Relaxed structures from a DFT study of atomic F adsorbed on GaN(0001), with OH on three in four of the top Ga atoms and H2O on the rest

They can include metastable forms and reference structures, such as a clean host or a free molecule. Learned potentials proposed many of the starting structures, and made any amorphous part.

A slab (FGa48H24N48O12, net moment 1 μB), relaxed in r2SCAN+rVV10 with the first 57 atoms held:
133
Lattice="11.0056 0 0 -5.5028 9.5311 0 0 0 29" pbc="T T F"
H 1.828 0.011 5
H -0.904 1.588 5.001
H 1.827 3.166 5.001
H 7.331 3.188 5
H 4.599 4.765 5.001
H 7.33 6.343 5
H 1.828 6.365 5.001
H -0.904 7.942 5.001
H 1.827 9.52 5.001
N 7.339 0.003 6.021
N 4.586 1.588 5.954
N 10.085 1.588 6.021
N 1.836 3.18 6.021
N 7.339 3.174 6.02
N -0.917 4.766 5.954
N 4.582 4.765 6.021
N -3.667 6.357 6.02
N 1.836 6.351 6.021
N -0.921 7.942 6.021
N 4.586 7.942 5.954
N -3.667 9.528 6.02
Ga 3.708 0.068 6.604
Ga 0.917 1.588 6.64
Ga 6.341 1.589 6.604
Ga 3.708 3.109 6.604
Ga -1.795 3.245 6.604
Ga 0.839 4.766 6.604
Ga 6.42 4.765 6.64
Ga -1.795 6.286 6.604
Ga 3.708 6.422 6.604
Ga 0.917 7.942 6.64
Ga 6.342 7.943 6.604
Ga 3.708 9.463 6.603
N 3.668 0 8.56
N 9.171 0 8.56
N 0.917 1.589 8.56
N 6.42 1.589 8.56
N -1.834 3.177 8.56
N 3.668 3.177 8.56
N 0.917 4.766 8.56
N 6.42 4.766 8.56
N -1.834 6.354 8.56
N 3.668 6.354 8.56
N -4.586 7.943 8.56
N 0.917 7.943 8.56
Ga 1.834 0 9.198
Ga 7.337 0 9.198
Ga -0.917 1.589 9.198
Ga 4.586 1.589 9.198
Ga 1.834 3.177 9.198
Ga 7.337 3.177 9.198
Ga -0.917 4.766 9.198
Ga 4.586 4.766 9.198
Ga -3.668 6.354 9.198
Ga 1.834 6.354 9.198
Ga -0.917 7.943 9.198
Ga 4.586 7.943 9.198
N 1.823 0.003 11.14
N -0.905 1.601 11.13
N 4.586 1.592 11.14
N 1.84 3.179 11.148
N 7.325 3.168 11.132
N -0.912 4.769 11.138
N 4.578 4.774 11.145
N 7.34 6.342 11.138
N -0.911 7.948 11.133
N 4.58 7.936 11.142
N 1.835 9.521 11.132
N 1.827 6.344 11.151
Ga 3.664 0.003 11.781
Ga 9.176 0.016 11.765
Ga 0.923 1.603 11.819
Ga 6.419 1.572 11.797
Ga 3.674 3.181 11.816
Ga 9.163 3.185 11.777
Ga 0.913 4.754 11.832
Ga 6.409 4.752 11.8
Ga -1.822 6.36 11.784
Ga 3.653 6.353 11.826
Ga 0.921 7.936 11.814
Ga 6.419 7.933 11.769
N 3.649 0.005 13.706
N 9.198 0.033 13.682
N 6.43 1.544 13.737
N 3.705 3.175 13.748
N 9.146 3.192 13.692
N 6.408 4.746 13.72
N -1.821 6.376 13.718
N 0.921 7.935 13.733
N 6.422 7.913 13.716
N 0.934 1.609 13.755
N 0.883 4.733 13.778
N 3.65 6.387 13.778
Ga -3.652 6.327 14.302
Ga 4.589 7.971 14.296
Ga -0.91 1.63 14.373
Ga 4.596 1.573 14.369
Ga 7.332 3.154 14.395
Ga -0.95 4.766 14.39
Ga -0.907 7.972 14.396
Ga -3.674 9.523 14.354
Ga 1.874 9.503 14.393
Ga 1.898 3.212 14.499
Ga 4.547 4.782 14.506
Ga 1.809 6.305 14.532
F 2.728 4.725 15.674
O 4.493 1.647 16.21
O -0.869 1.776 16.184
O 7.504 2.967 16.197
O -1.254 4.896 16.199
O 5.258 4.964 16.21
O -3.538 6.139 16.203
O 1.254 6.807 16.227
O -1.16 8.297 16.18
O 4.602 8.252 16.204
O 2.256 9.302 16.187
O -3.95 9.372 16.185
O 2.008 2.451 16.321
H -2.69 5.602 16.385
H 6.624 5.594 16.424
H 3.744 8.798 16.372
H 5.426 8.763 16.439
H 4.548 0.728 16.534
H 1.556 1.58 16.453
H 9.224 1.853 16.51
H 2.987 2.22 16.454
H 1.781 8.5 16.494
H 6.671 2.671 16.589
H -1.251 4.013 16.596
H -3.218 8.864 16.575
H -0.584 7.686 16.664
H 1.395 6.076 16.837
H 4.564 5.035 16.871

A slab (FGa48H24N48O12, net moment 1 μB), relaxed in r2SCAN+rVV10 with the first 57 atoms held:
133
Lattice="11.0056 0 0 -5.5028 9.5311 0 0 0 29" pbc="T T F"
H 1.828 0.011 5
H -0.904 1.588 5.001
H 1.827 3.166 5.001
H 7.331 3.188 5
H 4.599 4.765 5.001
H 7.33 6.343 5
H 1.828 6.365 5.001
H -0.904 7.942 5.001
H 1.827 9.52 5.001
N 7.339 0.003 6.021
N 4.586 1.588 5.954
N 10.085 1.588 6.021
N 1.836 3.18 6.021
N 7.339 3.174 6.02
N -0.917 4.766 5.954
N 4.582 4.765 6.021
N -3.667 6.357 6.02
N 1.836 6.351 6.021
N -0.921 7.942 6.021
N 4.586 7.942 5.954
N -3.667 9.528 6.02
Ga 3.708 0.068 6.604
Ga 0.917 1.588 6.64
Ga 6.341 1.589 6.604
Ga 3.708 3.109 6.604
Ga -1.795 3.245 6.604
Ga 0.839 4.766 6.604
Ga 6.42 4.765 6.64
Ga -1.795 6.286 6.604
Ga 3.708 6.422 6.604
Ga 0.917 7.942 6.64
Ga 6.342 7.943 6.604
Ga 3.708 9.463 6.603
N 3.668 0 8.56
N 9.171 0 8.56
N 0.917 1.589 8.56
N 6.42 1.589 8.56
N -1.834 3.177 8.56
N 3.668 3.177 8.56
N 0.917 4.766 8.56
N 6.42 4.766 8.56
N -1.834 6.354 8.56
N 3.668 6.354 8.56
N -4.586 7.943 8.56
N 0.917 7.943 8.56
Ga 1.834 0 9.198
Ga 7.337 0 9.198
Ga -0.917 1.589 9.198
Ga 4.586 1.589 9.198
Ga 1.834 3.177 9.198
Ga 7.337 3.177 9.198
Ga -0.917 4.766 9.198
Ga 4.586 4.766 9.198
Ga -3.668 6.354 9.198
Ga 1.834 6.354 9.198
Ga -0.917 7.943 9.198
Ga 4.586 7.943 9.198
N -0.912 1.596 11.13
N 1.833 3.172 11.138
N 7.331 3.169 11.144
N -0.913 4.764 11.133
N 4.587 4.776 11.135
N 7.333 6.343 11.123
N 1.823 6.365 11.146
N 4.595 7.953 11.139
N -3.658 9.523 11.141
N 4.593 1.591 11.153
N -0.914 7.95 11.157
N 1.823 9.525 11.153
Ga -1.837 6.36 11.742
Ga 3.672 0.009 11.817
Ga 9.169 0.013 11.774
Ga 0.918 1.573 11.778
Ga 6.422 1.584 11.832
Ga 3.673 3.184 11.77
Ga 9.167 3.179 11.784
Ga 0.916 4.765 11.78
Ga 6.424 4.761 11.8
Ga 3.665 6.371 11.766
Ga -4.569 7.927 11.788
Ga 0.911 7.945 11.837
N -1.974 6.092 13.639
N 9.186 0.021 13.7
N 0.929 1.567 13.71
N 3.658 3.22 13.714
N 9.162 3.157 13.718
N 6.399 4.749 13.725
N 0.923 4.752 13.727
N 3.663 6.396 13.707
N -4.554 7.913 13.728
N 3.665 0.053 13.759
N 6.419 1.575 13.8
N 0.924 7.932 13.797
Ga 1.829 3.16 14.289
Ga 4.578 4.799 14.296
Ga 4.612 7.969 14.274
Ga -0.9 1.59 14.367
Ga 4.577 1.653 14.419
Ga 7.34 3.182 14.393
Ga -0.891 4.689 14.394
Ga 1.843 6.333 14.392
Ga -3.67 9.518 14.395
Ga 7.38 0.011 14.481
Ga 7.315 6.355 14.508
Ga -0.775 8.248 14.632
O -1.949 7.404 15.744
F 0.01 9.309 15.968
O 8.074 0.001 16.213
O -0.611 1.885 16.155
O 4.203 2.014 16.207
O 1.876 2.962 16.208
O 7.499 3.308 16.223
O -0.807 5.034 16.195
O 4.496 5.054 16.192
O 2.109 6.188 16.204
H -1.596 6.591 16.181
O 4.718 8.211 16.18
O -3.932 9.404 16.221
O 6.776 6.045 16.27
H 2.785 2.495 16.397
H 3.649 5.542 16.415
H 5.376 5.596 16.384
H 5.575 8.72 16.373
H 3.885 8.776 16.389
H 1.103 2.407 16.481
H 7.181 5.189 16.516
H -3.333 8.713 16.545
H 1.373 5.717 16.619
H 4.443 1.234 16.721
H 9.57 1.801 16.651
H 6.734 2.927 16.671
H -1.107 4.269 16.701
H 1.871 9.294 16.83

A slab (FGa48H24N48O12, net moment 1 μB), relaxed in r2SCAN+rVV10 with the first 57 atoms held:
133
Lattice="11.0056 0 0 -5.5028 9.5311 0 0 0 29" pbc="T T F"
H 1.828 0.011 5
H -0.904 1.588 5.001
H 1.827 3.166 5.001
H 7.331 3.188 5
H 4.599 4.765 5.001
H 7.33 6.343 5
H 1.828 6.365 5.001
H -0.904 7.942 5.001
H 1.827 9.52 5.001
N 7.339 0.003 6.021
N 4.586 1.588 5.954
N 10.085 1.588 6.021
N 1.836 3.18 6.021
N 7.339 3.174 6.02
N -0.917 4.766 5.954
N 4.582 4.765 6.021
N -3.667 6.357 6.02
N 1.836 6.351 6.021
N -0.921 7.942 6.021
N 4.586 7.942 5.954
N -3.667 9.528 6.02
Ga 3.708 0.068 6.604
Ga 0.917 1.588 6.64
Ga 6.341 1.589 6.604
Ga 3.708 3.109 6.604
Ga -1.795 3.245 6.604
Ga 0.839 4.766 6.604
Ga 6.42 4.765 6.64
Ga -1.795 6.286 6.604
Ga 3.708 6.422 6.604
Ga 0.917 7.942 6.64
Ga 6.342 7.943 6.604
Ga 3.708 9.463 6.603
N 3.668 0 8.56
N 9.171 0 8.56
N 0.917 1.589 8.56
N 6.42 1.589 8.56
N -1.834 3.177 8.56
N 3.668 3.177 8.56
N 0.917 4.766 8.56
N 6.42 4.766 8.56
N -1.834 6.354 8.56
N 3.668 6.354 8.56
N -4.586 7.943 8.56
N 0.917 7.943 8.56
Ga 1.834 0 9.198
Ga 7.337 0 9.198
Ga -0.917 1.589 9.198
Ga 4.586 1.589 9.198
Ga 1.834 3.177 9.198
Ga 7.337 3.177 9.198
Ga -0.917 4.766 9.198
Ga 4.586 4.766 9.198
Ga -3.668 6.354 9.198
Ga 1.834 6.354 9.198
Ga -0.917 7.943 9.198
Ga 4.586 7.943 9.198
N 7.335 -0.001 11.146
N -0.918 1.598 11.136
N 4.592 1.589 11.145
N 1.838 3.165 11.14
N 7.338 3.162 11.146
N -0.922 4.764 11.141
N 4.588 4.77 11.136
N 7.341 6.343 11.131
N 1.828 6.361 11.144
N -0.912 7.939 11.142
N 4.588 7.951 11.13
N -3.671 9.53 11.128
Ga 9.175 0.011 11.798
Ga 0.905 1.575 11.803
Ga 6.421 1.579 11.835
Ga -1.835 3.179 11.825
Ga 3.677 3.178 11.783
Ga 0.913 4.757 11.773
Ga 6.429 4.755 11.792
Ga -1.836 6.352 11.803
Ga 3.671 6.369 11.775
Ga -4.581 7.935 11.775
Ga 0.916 7.955 11.824
Ga -1.838 9.529 11.785
N 9.203 0.006 13.714
N 0.907 1.571 13.727
N 3.685 3.196 13.738
N 0.923 4.74 13.709
N 6.425 4.739 13.709
N -1.845 6.351 13.742
N 3.678 6.379 13.713
N -4.571 7.924 13.693
N -1.845 9.528 13.707
N 6.399 1.56 13.785
N -1.833 3.2 13.759
N 0.922 7.955 13.769
Ga 1.839 3.156 14.303
Ga 4.611 4.787 14.305
Ga 1.837 6.332 14.325
Ga 4.565 1.575 14.391
Ga -0.915 4.777 14.405
Ga 7.322 6.347 14.398
Ga -0.937 7.951 14.394
Ga 4.622 7.966 14.363
Ga -3.677 9.521 14.391
Ga 7.411 0.022 14.505
Ga 10.044 1.61 14.506
Ga 7.353 3.137 14.5
F 8.251 1.437 15.684
O 4.269 1.644 16.203
O -0.311 2.051 16.209
O 2.025 2.945 16.203
O 7.108 3.704 16.221
O -0.682 5.058 16.204
O 4.507 5.11 16.219
O 1.961 6.158 16.173
O 6.93 6.333 16.189
O -1.118 8.105 16.203
O 4.554 8.175 16.189
O -3.781 9.389 16.208
O 2.027 8.731 16.314
H 1.17 2.439 16.441
H 2.854 2.376 16.377
H 3.659 5.579 16.434
H 5.296 5.694 16.427
H 1.795 7.76 16.401
H 7.245 5.464 16.517
H 1.179 5.653 16.471
H 5.436 8.434 16.513
H 3.008 8.725 16.514
H -3.108 8.752 16.503
H 4.293 0.758 16.595
H -1.064 7.238 16.63
H -0.778 4.215 16.668
H 7.268 2.979 16.831
H -0.824 1.611 16.892

A slab (Ga48H24N48O12), relaxed in r2SCAN+rVV10 with the first 57 atoms held:
132
Lattice="11.0056 0 0 -5.5028 9.5311 0 0 0 29" pbc="T T F"
H 1.828 0.011 5
H -0.904 1.588 5.001
H 1.827 3.166 5.001
H 7.331 3.188 5
H 4.599 4.765 5.001
H 7.33 6.343 5
H 1.828 6.365 5.001
H -0.904 7.942 5.001
H 1.827 9.52 5.001
N 7.339 0.003 6.021
N 4.586 1.588 5.954
N 10.085 1.588 6.021
N 1.836 3.18 6.021
N 7.339 3.174 6.02
N -0.917 4.766 5.954
N 4.582 4.765 6.021
N -3.667 6.357 6.02
N 1.836 6.351 6.021
N -0.921 7.942 6.021
N 4.586 7.942 5.954
N -3.667 9.528 6.02
Ga 3.708 0.068 6.604
Ga 0.917 1.588 6.64
Ga 6.341 1.589 6.604
Ga 3.708 3.109 6.604
Ga -1.795 3.245 6.604
Ga 0.839 4.766 6.604
Ga 6.42 4.765 6.64
Ga -1.795 6.286 6.604
Ga 3.708 6.422 6.604
Ga 0.917 7.942 6.64
Ga 6.342 7.943 6.604
Ga 3.708 9.463 6.603
N 3.668 0 8.56
N 9.171 0 8.56
N 0.917 1.589 8.56
N 6.42 1.589 8.56
N -1.834 3.177 8.56
N 3.668 3.177 8.56
N 0.917 4.766 8.56
N 6.42 4.766 8.56
N -1.834 6.354 8.56
N 3.668 6.354 8.56
N -4.586 7.943 8.56
N 0.917 7.943 8.56
Ga 1.834 0 9.198
Ga 7.337 0 9.198
Ga -0.917 1.589 9.198
Ga 4.586 1.589 9.198
Ga 1.834 3.177 9.198
Ga 7.337 3.177 9.198
Ga -0.917 4.766 9.198
Ga 4.586 4.766 9.198
Ga -3.668 6.354 9.198
Ga 1.834 6.354 9.198
Ga -0.917 7.943 9.198
Ga 4.586 7.943 9.198
N -0.912 1.599 11.13
N 1.838 3.176 11.149
N 7.331 3.16 11.138
N -0.912 4.771 11.14
N 4.585 4.774 11.141
N 7.339 6.342 11.136
N 1.828 6.353 11.149
N -0.91 7.949 11.138
N 4.582 7.948 11.141
N -3.671 9.527 11.133
N 1.829 9.525 11.145
N 4.588 1.596 11.151
Ga 3.666 0.004 11.784
Ga 9.17 0.018 11.775
Ga 0.917 1.581 11.78
Ga 6.418 1.575 11.82
Ga -1.838 3.185 11.781
Ga 3.677 3.187 11.796
Ga 6.421 4.747 11.779
Ga 0.914 4.763 11.802
Ga -1.826 6.361 11.776
Ga 3.662 6.361 11.791
Ga 0.916 7.941 11.815
Ga 6.42 7.934 11.764
N 3.654 0.009 13.715
N 9.188 0.038 13.707
N 0.928 1.571 13.715
N -1.84 3.195 13.707
N 6.429 4.734 13.709
N -1.831 6.369 13.716
N 3.662 6.381 13.742
N 6.423 7.916 13.712
N 6.413 1.554 13.786
N 3.683 3.211 13.757
N 0.91 4.747 13.768
N 0.909 7.931 13.76
Ga 1.841 3.157 14.308
Ga 7.345 6.328 14.272
Ga 4.589 7.971 14.289
Ga -0.905 1.628 14.362
Ga 4.568 1.587 14.384
Ga 7.351 3.15 14.397
Ga -0.943 4.772 14.38
Ga 4.611 4.803 14.38
Ga 1.83 6.345 14.414
Ga -0.934 7.963 14.382
Ga -3.668 9.516 14.368
Ga 1.863 9.501 14.416
O 4.248 1.665 16.207
O -0.679 1.887 16.168
O 1.955 2.854 16.23
O 7.579 3.112 16.209
O 4.943 5.035 16.18
O -1.104 5.071 16.199
O 7.276 6.124 16.207
O 1.988 6.292 16.235
O -1.154 8.186 16.192
O 4.704 8.261 16.198
O 2.269 9.27 16.203
O -3.932 9.402 16.193
H 2.824 2.32 16.389
H 6.388 5.641 16.389
H 3.863 8.774 16.42
H 5.554 8.779 16.393
H 1.176 2.316 16.505
H -2.964 5.553 16.462
H 4.322 0.775 16.587
H 9.458 2.048 16.57
H 4.191 5.446 16.63
H 1.27 5.78 16.627
H 1.787 8.513 16.567
H -3.218 8.862 16.567
H 6.788 2.807 16.669
H -1.056 4.229 16.67
H -0.977 7.368 16.673
